Relaxed structures from a DFT study of CH3NCH adsorbed on Ru/Si-terminated CsCl-type RuSi(110)

They can include metastable forms and reference structures, such as a clean host or a free molecule. Learned potentials proposed many of the starting structures, and made any amorphous part.

A slab (C2H4NRu32Si32), relaxed in rev-vdW-DF2 with the first 32 atoms held:
71
Lattice="10.1525 0 0 -3.3842 9.5719 0 0 0 22.5" pbc="T T F"
Ru 0.846 1.196 6
Si 3.384 1.196 6
Ru 5.922 1.196 6
Si 8.46 1.196 6
Si 0 3.59 6
Ru 2.538 3.59 6
Si 5.076 3.59 6
Ru 7.614 3.59 6
Ru -0.846 5.982 6
Si 1.692 5.982 6
Ru 4.23 5.982 6
Si 6.768 5.982 6
Si -1.692 8.375 6
Ru 0.846 8.375 6
Si 3.384 8.375 6
Ru 5.922 8.375 6
Si 0 0 8.072
Ru 2.538 0 8.072
Si 5.076 0 8.072
Ru 7.614 0 8.072
Ru -0.846 2.393 8.072
Si 1.692 2.393 8.072
Ru 4.23 2.393 8.072
Si 6.768 2.393 8.072
Si -1.692 4.786 8.072
Ru 0.846 4.786 8.072
Si 3.384 4.786 8.072
Ru 5.922 4.786 8.072
Ru -2.538 7.179 8.072
Si 0 7.179 8.072
Ru 2.538 7.179 8.072
Si 5.076 7.179 8.072
Ru 0.844 1.199 10.09
Ru 5.923 1.201 10.088
Ru 2.542 3.592 10.088
Ru 7.582 3.611 10.115
Ru -0.87 6.008 10.12
Ru 4.262 5.959 10.115
Ru 0.849 8.374 10.09
Ru 5.955 8.361 10.12
Si 3.38 1.191 10.174
Si 8.46 1.198 10.182
Si 0.005 3.583 10.184
Si 5.056 3.561 10.185
Si 1.694 5.982 10.182
Si 6.765 5.978 10.219
Si -1.672 8.404 10.155
Si 3.376 8.378 10.184
Ru 7.6 0.025 12.124
Ru 4.208 2.361 12.124
Ru 9.305 2.374 12.127
Ru 0.874 4.78 12.124
Ru 2.521 7.171 12.127
Ru -0.858 9.555 12.119
Si -1.623 4.755 12.184
Ru 5.934 4.801 12.237
Si 5.024 7.234 12.184
Si 1.672 2.384 12.285
Si 6.756 2.4 12.268
Si 3.395 4.777 12.268
Ru 7.574 7.121 12.268
Si -0.011 7.169 12.301
Si 1.69 9.55 12.286
Si 6.763 9.558 12.301
N 6.368 5.415 14.232
C 7.114 6.471 14.169
H 7.442 6.938 15.117
H 6.276 3.749 15.5
H 4.826 4.779 15.5
C 5.926 4.792 15.471
H 6.315 5.341 16.343

A slab (C2H4NRu32Si32), relaxed in rev-vdW-DF2 with the first 32 atoms held:
71
Lattice="10.1525 0 0 -3.3842 9.5719 0 0 0 22.5" pbc="T T F"
Ru 0.846 1.196 6
Si 3.384 1.196 6
Ru 5.922 1.196 6
Si 8.46 1.196 6
Si 0 3.59 6
Ru 2.538 3.59 6
Si 5.076 3.59 6
Ru 7.614 3.59 6
Ru -0.846 5.982 6
Si 1.692 5.982 6
Ru 4.23 5.982 6
Si 6.768 5.982 6
Si -1.692 8.375 6
Ru 0.846 8.375 6
Si 3.384 8.375 6
Ru 5.922 8.375 6
Si 0 0 8.072
Ru 2.538 0 8.072
Si 5.076 0 8.072
Ru 7.614 0 8.072
Ru -0.846 2.393 8.072
Si 1.692 2.393 8.072
Ru 4.23 2.393 8.072
Si 6.768 2.393 8.072
Si -1.692 4.786 8.072
Ru 0.846 4.786 8.072
Si 3.384 4.786 8.072
Ru 5.922 4.786 8.072
Ru -2.538 7.179 8.072
Si 0 7.179 8.072
Ru 2.538 7.179 8.072
Si 5.076 7.179 8.072
Ru 0.854 1.205 10.089
Ru 5.94 1.195 10.075
Ru 7.63 3.583 10.096
Ru -0.839 5.965 10.118
Ru 4.222 6.001 10.114
Ru 0.858 8.376 10.09
Si 3.422 8.416 10.121
Ru 5.928 8.387 10.076
Si 3.393 1.184 10.16
Si 8.473 1.212 10.182
Si -0.004 3.597 10.189
Ru 2.521 3.627 10.159
Si 5.1 3.58 10.179
Si 1.694 5.993 10.206
Si 6.759 5.984 10.173
Si -1.705 8.376 10.177
Ru 4.244 2.323 12.105
Ru -0.804 2.407 12.136
Ru 5.957 4.777 12.129
Ru 7.542 7.173 12.124
Ru -0.852 9.566 12.121
Ru 4.235 9.565 12.104
Si 1.684 2.344 12.186
Si -0.128 7.231 12.185
Ru 2.491 7.22 12.18
Si 6.755 9.554 12.243
Si 6.764 2.388 12.254
Si -1.665 4.798 12.329
Ru 0.832 4.961 12.253
Si 4.999 7.12 12.317
Si 1.677 9.541 12.331
Si 3.533 4.658 12.351
C 1.932 6.124 13.818
N 2.475 4.873 13.881
H 1.413 6.463 14.728
H 2.642 3.011 14.842
C 2.439 4.059 15.101
H 1.45 4.141 15.574
H 3.221 4.41 15.791

A slab (C2H4NRu32Si32), relaxed in rev-vdW-DF2 with the first 32 atoms held:
71
Lattice="10.1525 0 0 -3.3842 9.5719 0 0 0 22.5" pbc="T T F"
Ru 0.846 1.196 6
Si 3.384 1.196 6
Ru 5.922 1.196 6
Si 8.46 1.196 6
Si 0 3.59 6
Ru 2.538 3.59 6
Si 5.076 3.59 6
Ru 7.614 3.59 6
Ru -0.846 5.982 6
Si 1.692 5.982 6
Ru 4.23 5.982 6
Si 6.768 5.982 6
Si -1.692 8.375 6
Ru 0.846 8.375 6
Si 3.384 8.375 6
Ru 5.922 8.375 6
Si 0 0 8.072
Ru 2.538 0 8.072
Si 5.076 0 8.072
Ru 7.614 0 8.072
Ru -0.846 2.393 8.072
Si 1.692 2.393 8.072
Ru 4.23 2.393 8.072
Si 6.768 2.393 8.072
Si -1.692 4.786 8.072
Ru 0.846 4.786 8.072
Si 3.384 4.786 8.072
Ru 5.922 4.786 8.072
Ru -2.538 7.179 8.072
Si 0 7.179 8.072
Ru 2.538 7.179 8.072
Si 5.076 7.179 8.072
Ru 0.887 1.182 10.11
Ru 5.935 1.198 10.098
Ru 2.544 3.597 10.095
Ru 7.608 3.588 10.086
Ru -0.845 5.966 10.056
Ru 4.232 5.99 10.086
Ru 0.824 8.418 10.086
Ru 5.932 8.386 10.094
Si 3.394 1.222 10.174
Si 8.459 1.197 10.185
Si 0 3.592 10.173
Si 5.08 3.59 10.181
Si 1.671 5.994 10.193
Si 6.769 5.973 10.174
Si -1.681 8.35 10.202
Si 3.385 8.375 10.179
Ru -0.851 2.41 12.114
Ru 4.242 2.382 12.124
Ru 0.837 4.776 12.139
Ru 5.909 4.782 12.124
Ru 7.628 7.133 12.11
Ru 2.507 7.188 12.118
Ru 4.241 9.558 12.136
Si 10.132 0.018 12.236
Si 1.689 9.55 12.212
Si 1.687 2.38 12.278
Si 6.781 2.405 12.266
Si -1.682 4.799 12.286
Si 3.377 4.791 12.256
Si 5.07 7.175 12.278
Ru -0.895 9.551 12.253
Si 0.02 7.097 12.647
C -0.605 8.986 14.183
N -0.224 7.748 14.392
H 2.631 0.046 15.078
H 1.115 6.858 15.735
C 0.052 7.136 15.683
H -0.55 6.222 15.792
H -0.189 7.839 16.493

A slab (C2H4NRu32Si32), relaxed in rev-vdW-DF2 with the first 32 atoms held:
71
Lattice="10.1525 0 0 -3.3842 9.5719 0 0 0 22.5" pbc="T T F"
Ru 0.846 1.196 6
Si 3.384 1.196 6
Ru 5.922 1.196 6
Si 8.46 1.196 6
Si 0 3.59 6
Ru 2.538 3.59 6
Si 5.076 3.59 6
Ru 7.614 3.59 6
Ru -0.846 5.982 6
Si 1.692 5.982 6
Ru 4.23 5.982 6
Si 6.768 5.982 6
Si -1.692 8.375 6
Ru 0.846 8.375 6
Si 3.384 8.375 6
Ru 5.922 8.375 6
Si 0 0 8.072
Ru 2.538 0 8.072
Si 5.076 0 8.072
Ru 7.614 0 8.072
Ru -0.846 2.393 8.072
Si 1.692 2.393 8.072
Ru 4.23 2.393 8.072
Si 6.768 2.393 8.072
Si -1.692 4.786 8.072
Ru 0.846 4.786 8.072
Si 3.384 4.786 8.072
Ru 5.922 4.786 8.072
Ru -2.538 7.179 8.072
Si 0 7.179 8.072
Ru 2.538 7.179 8.072
Si 5.076 7.179 8.072
Ru 5.935 1.171 10.078
Ru 2.522 3.556 10.121
Ru 7.585 3.597 10.06
Ru -0.854 5.985 10.075
Ru 4.214 5.959 10.082
Ru 0.837 8.373 10.095
Ru 5.903 8.368 10.062
Ru 0.875 1.155 10.212
Si 3.4 1.188 10.201
Si 8.455 1.201 10.167
Si -0.02 3.62 10.156
Si 5.083 3.594 10.173
Si 1.706 5.995 10.164
Si 6.757 5.984 10.162
Si -1.686 8.373 10.166
Si 3.398 8.376 10.178
Ru 7.662 0.014 12.138
Ru 4.321 2.375 12.097
Ru 9.233 2.468 12.088
Ru 5.914 4.815 12.123
Ru 0.85 4.854 12.107
Ru 2.577 7.185 12.12
Ru 7.594 7.198 12.076
Ru -0.692 9.444 12.224
Si 6.763 2.413 12.302
Si 1.579 2.578 12.261
Si -1.69 4.833 12.267
Si 3.398 4.782 12.281
Si 0.031 7.144 12.286
Si 5.096 7.203 12.279
Si 1.781 9.57 12.254
Si 10.133 0.047 12.354
C 2.061 1.406 13.65
N 1.24 0.301 13.779
H 2.707 1.637 14.506
H -2.581 8.114 14.849
C -2.179 9.118 15.04
H -1.167 9.031 15.461
H 0.542 0.069 15.749

A slab (C2H4NRu32Si32), relaxed in rev-vdW-DF2 with the first 32 atoms held:
71
Lattice="10.1525 0 0 -3.3842 9.5719 0 0 0 22.5" pbc="T T F"
Ru 0.846 1.196 6
Si 3.384 1.196 6
Ru 5.922 1.196 6
Si 8.46 1.196 6
Si 0 3.59 6
Ru 2.538 3.59 6
Si 5.076 3.59 6
Ru 7.614 3.59 6
Ru -0.846 5.982 6
Si 1.692 5.982 6
Ru 4.23 5.982 6
Si 6.768 5.982 6
Si -1.692 8.375 6
Ru 0.846 8.375 6
Si 3.384 8.375 6
Ru 5.922 8.375 6
Si 0 0 8.072
Ru 2.538 0 8.072
Si 5.076 0 8.072
Ru 7.614 0 8.072
Ru -0.846 2.393 8.072
Si 1.692 2.393 8.072
Ru 4.23 2.393 8.072
Si 6.768 2.393 8.072
Si -1.692 4.786 8.072
Ru 0.846 4.786 8.072
Si 3.384 4.786 8.072
Ru 5.922 4.786 8.072
Ru -2.538 7.179 8.072
Si 0 7.179 8.072
Ru 2.538 7.179 8.072
Si 5.076 7.179 8.072
Ru 0.869 1.235 10.087
Ru 5.944 1.208 10.062
Ru 2.563 3.638 10.101
Ru 7.627 3.608 10.084
Ru -0.837 6.001 10.083
Ru 4.265 6.043 10.108
Ru 0.853 8.385 10.083
Ru 5.962 8.414 10.074
Si 3.364 1.172 10.154
Si 8.471 1.193 10.161
Si -0.005 3.58 10.168
Si 5.065 3.586 10.199
Si 1.701 5.989 10.237
Si 6.77 5.956 10.197
Si -1.705 8.363 10.167
Si 3.368 8.37 10.181
Ru 7.62 0.004 12.083
Ru 4.204 2.266 12.087
Ru 9.288 2.37 12.121
Ru 0.767 4.727 12.13
Ru 7.594 7.159 12.129
Ru -0.894 9.519 12.115
Si 6.746 2.372 12.237
Ru 5.856 4.714 12.166
Si 0.019 7.155 12.241
Ru 2.499 7.238 12.166
Si 1.641 2.301 12.324
Si 8.346 4.739 12.287
Si 5.138 7.211 12.289
Si 1.664 9.51 12.263
Si 6.746 9.563 12.301
Si 3.129 4.42 12.499
C 4.331 5.247 13.655
N 4.057 6.695 13.665
H 4.583 4.828 14.638
H 3.876 8.409 14.867
C 3.978 7.322 14.986
H 3.101 6.936 15.531
H 4.892 7.106 15.568
